Relaxed surfaces of FeNi4O5 (I4/m)

Miller indices refer to the conventional cell with roughly a = 6.7 Å, c = 4.2 Å. A slab's termination, or an adsorbate's site, needn't be the most stable one. Unless it was free, the lattice is the bulk crystal's, which may come from another functional.

A (310) slab with O2H added as an adsorbate (Fe8HNi32O42, net moment 1 μB), relaxed in r2SCAN+U with the first 20 atoms held:
83
Lattice="8.3451 0 0 -2.0805 10.5906 0 0 0 20.6046" pbc="T T F"
Fe 2.082 4.225 5.841
Fe 6.254 4.226 5.84
O 2.087 10.576 5.844
O 6.261 10.577 5.845
O 2.08 2.04 5.925
O 6.252 2.039 5.926
Ni -0.008 2.065 5.941
Ni 4.165 2.064 5.941
O -0.003 4.224 5.86
O 4.17 4.224 5.86
Ni -0.003 6.389 5.908
O 2.086 6.414 5.885
Ni 4.169 6.389 5.908
O 6.257 6.412 5.886
O -0.004 8.479 5.928
Ni 2.083 8.479 5.936
O 4.171 8.48 5.926
Ni 6.255 8.478 5.936
Ni -0.002 10.568 5.916
Ni 4.171 10.568 5.916
Fe 0.001 0.002 8.011
O 2.08 0 8
Fe 4.165 0 8.003
Ni 2.082 2.137 7.997
Ni 6.258 2.137 7.994
O 0 2.172 7.992
O 4.171 2.181 7.997
Ni -0.004 4.226 7.983
O 2.083 4.249 8.015
Ni 4.168 4.236 7.976
O 6.255 4.247 8.01
O 0.006 6.344 7.979
Ni 2.089 6.346 7.958
O 4.175 6.341 7.989
Ni 6.262 6.344 7.953
O 2.088 8.419 7.997
O 6.261 8.42 7.99
Ni 0.005 8.47 7.99
Ni 4.172 8.465 7.98
O 4.174 10.58 8.002
O 4.154 0.018 10.146
Ni -0.009 2.101 10.137
O 2.086 2.123 10.073
Ni 4.164 2.12 10.119
O 6.242 2.122 10.059
O -0.007 4.18 10.088
Ni 2.071 4.215 10.104
Ni 6.257 4.217 10.099
O 4.164 4.279 10.087
O 6.178 6.346 10.053
Fe -0.002 6.356 10.083
O 2.167 6.353 10.072
Fe 4.174 6.401 10.131
O 4.172 8.423 10.052
O 0.019 8.521 10.058
Ni 2.095 8.496 10.119
Ni 6.269 8.503 10.08
Ni 4.17 10.589 10.129
Ni 2.065 0.011 10.157
O 8.334 0.022 10.186
O 6.196 0 12.113
O 0.004 6.345 12.129
O 4.169 6.329 12.122
O 6.318 8.407 12.057
Ni 0.008 8.479 12.147
Fe 6.261 2.125 12.246
O -0.013 2.159 12.248
O 4.153 2.158 12.213
Ni 0.001 4.265 12.151
O 2.084 4.321 12.166
Ni 4.167 4.255 12.162
O 6.252 4.32 12.166
Ni 2.085 6.384 12.167
Ni 6.268 6.382 12.158
O 2.074 8.447 12.169
O 0.01 10.535 12.209
Ni 2.082 10.544 12.187
Fe 2.061 2.1 12.269
Ni 6.203 10.47 12.32
Ni 4.226 8.541 12.431
O 4.682 8.839 14.296
O 5.761 9.863 14.286
H 5.328 10.549 14.807

A (310) slab with O2H added as an adsorbate (Fe8HNi32O42, net moment 1 μB), relaxed in r2SCAN+U with the first 20 atoms held:
83
Lattice="8.3451 0 0 -2.0805 10.5906 0 0 0 20.6046" pbc="T T F"
Fe 2.082 4.225 5.841
Fe 6.254 4.226 5.84
O 2.087 10.576 5.844
O 6.261 10.577 5.845
O 2.08 2.04 5.925
O 6.252 2.039 5.926
Ni -0.008 2.065 5.941
Ni 4.165 2.064 5.941
O -0.003 4.224 5.86
O 4.17 4.224 5.86
Ni -0.003 6.389 5.908
O 2.086 6.414 5.885
Ni 4.169 6.389 5.908
O 6.257 6.412 5.886
O -0.004 8.479 5.928
Ni 2.083 8.479 5.936
O 4.171 8.48 5.926
Ni 6.255 8.478 5.936
Ni -0.002 10.568 5.916
Ni 4.171 10.568 5.916
O 6.256 0.001 7.991
Fe 8.339 0.002 8.013
Ni 2.083 2.135 7.997
Ni 6.256 2.137 7.994
O 0.001 2.18 8
O 4.169 2.173 7.989
Ni -0.003 4.23 7.972
O 2.081 4.249 8.014
Ni 4.168 4.231 7.983
O 6.259 4.248 8.01
O 0.006 6.344 7.992
Ni 2.095 6.348 7.957
O 4.177 6.34 7.98
Ni 6.257 6.344 7.954
O 2.083 8.42 7.996
O 6.265 8.419 7.99
Ni 0.004 8.47 7.98
Ni 4.171 8.466 7.993
O -0.004 10.581 8.011
Fe 2.089 10.59 8.002
O 4.132 0.013 10.145
Ni 6.249 0.004 10.129
Ni -0.009 2.107 10.137
O 2.068 2.119 10.072
Ni 4.163 2.112 10.12
O 6.258 2.128 10.059
Ni 2.09 4.218 10.103
O 4.165 4.187 10.085
Ni 6.241 4.214 10.1
O -0.005 4.276 10.087
O 6.342 6.336 10.057
Fe -0.002 6.361 10.103
O 2.006 6.359 10.064
Fe 4.175 6.384 10.107
O 0.016 8.424 10.059
Ni 2.12 8.5 10.118
O 4.169 8.519 10.054
Ni 6.239 8.498 10.081
O 0.001 0.027 10.187
Ni 2.061 0.006 10.157
O 6.196 0.013 12.121
Ni 4.167 4.266 12.149
O 0.004 6.347 12.106
O 4.167 6.326 12.142
O 6.323 8.404 12.055
O 4.146 2.147 12.222
Fe 6.251 2.128 12.249
O -0.009 2.176 12.236
Ni 0.003 4.259 12.165
O 2.077 4.323 12.163
O 6.261 4.319 12.167
Ni 2.115 6.388 12.161
Ni 6.235 6.381 12.162
Ni 0.006 8.486 12.159
O 2.067 8.45 12.166
O 0.003 10.527 12.201
Ni 2.083 10.546 12.188
Fe 2.069 2.102 12.266
Ni 6.195 10.466 12.319
Ni 4.223 8.534 12.404
O 4.678 8.819 14.277
O 5.753 9.848 14.279
H 5.313 10.529 14.801
